Relaxed crystal structures

Sr2Ag3Sn (Pmc21), relaxed in r2SCAN:
{"group": "Pmc2_1", "cell": {"a": 4.876, "b": 8.302, "c": 7.883}, "sites": [["Sr", "2a", 0, 0.0503, 0], ["Sr", "2b", 0.5, 0.4588, 0.0071], ["Ag", "2a", 0, 0.3339, 0.7011], ["Ag", "2a", 0, 0.3362, 0.3039], ["Ag", "2b", 0.5, 0.1606, 0.3178], ["Sn", "2b", 0.5, 0.1694, 0.6948]]}

LiSr2Si3 (Fddd), relaxed in r2SCAN:
{"group": "Fddd", "origin": 2, "cell": {"a": 8.523, "b": 14.813, "c": 18.245}, "sites": [["Li", "16f", 0.125, 0.2922, 0.125], ["Sr", "16g", 0.125, 0.125, 0.0009], ["Sr", "16g", 0.125, 0.125, 0.5006], ["Si", "16f", 0.125, 0.4642, 0.125], ["Si", "32h", 0.1154, 0.2949, 0.878]]}

Sr2In3Al (P3m1), relaxed in r2SCAN:
{"group": "P3m1", "cell": {"a": 4.964, "c": 8.06}, "sites": [["Sr", "1a", 0, 0, 0], ["Sr", "1a", 0, 0, 0.4952], ["In", "1b", "1/3", "2/3", 0.2115], ["In", "1b", "1/3", "2/3", 0.7934], ["In", "1c", "2/3", "1/3", 0.6951], ["Al", "1c", "2/3", "1/3", 0.297]]}

LiSr2Ge3 (Fmmm), relaxed in r2SCAN:
{"group": "Fmmm", "cell": {"a": 8.697, "b": 9.205, "c": 14.97}, "sites": [["Li", "8i", 0, 0, 0.1659], ["Sr", "8f", 0.25, 0.25, 0.25], ["Sr", "8h", 0, 0.2588, 0], ["Ge", "8i", 0, 0, 0.3341], ["Ge", "16n", 0.2497, 0, 0.0827]]}

Sr2CuSn3 (Fmmm), relaxed in r2SCAN:
{"group": "Fmmm", "cell": {"a": 9.23, "b": 9.626, "c": 16.036}, "sites": [["Sr", "8f", 0.25, 0.25, 0.25], ["Sr", "8h", 0, 0.2408, 0], ["Cu", "8i", 0, 0, 0.3317], ["Sn", "8i", 0, 0, 0.1747], ["Sn", "16n", 0.2332, 0, 0.4125]]}

Sr2Mg3Al (P63/mmc), relaxed in r2SCAN:
{"group": "P6_3/mmc", "cell": {"a": 6.268, "c": 20.48}, "sites": [["Sr", "4e", 0, 0, 0.0964], ["Sr", "4f", "1/3", "2/3", 0.1544], ["Mg", "6g", 0.5, 0, 0], ["Mg", "6h", 0.83, 0.66, 0.25], ["Al", "4f", "1/3", "2/3", 0.628]]}

Sr2CdZn3 (Cm), relaxed in r2SCAN:
{"group": "Cm", "cell": {"a": 11.122, "b": 4.825, "c": 7.874, "beta": 135.21}, "sites": [["Sr", "2a", 0, 0, 0], ["Sr", "2a", 0.4978, 0, 0.3936], ["Cd", "2a", 0.6843, 0, 0.9692], ["Zn", "2a", 0.1843, 0, 0.7848], ["Zn", "2a", 0.3085, 0, 0.5944], ["Zn", "2a", 0.8244, 0, 0.4484]]}
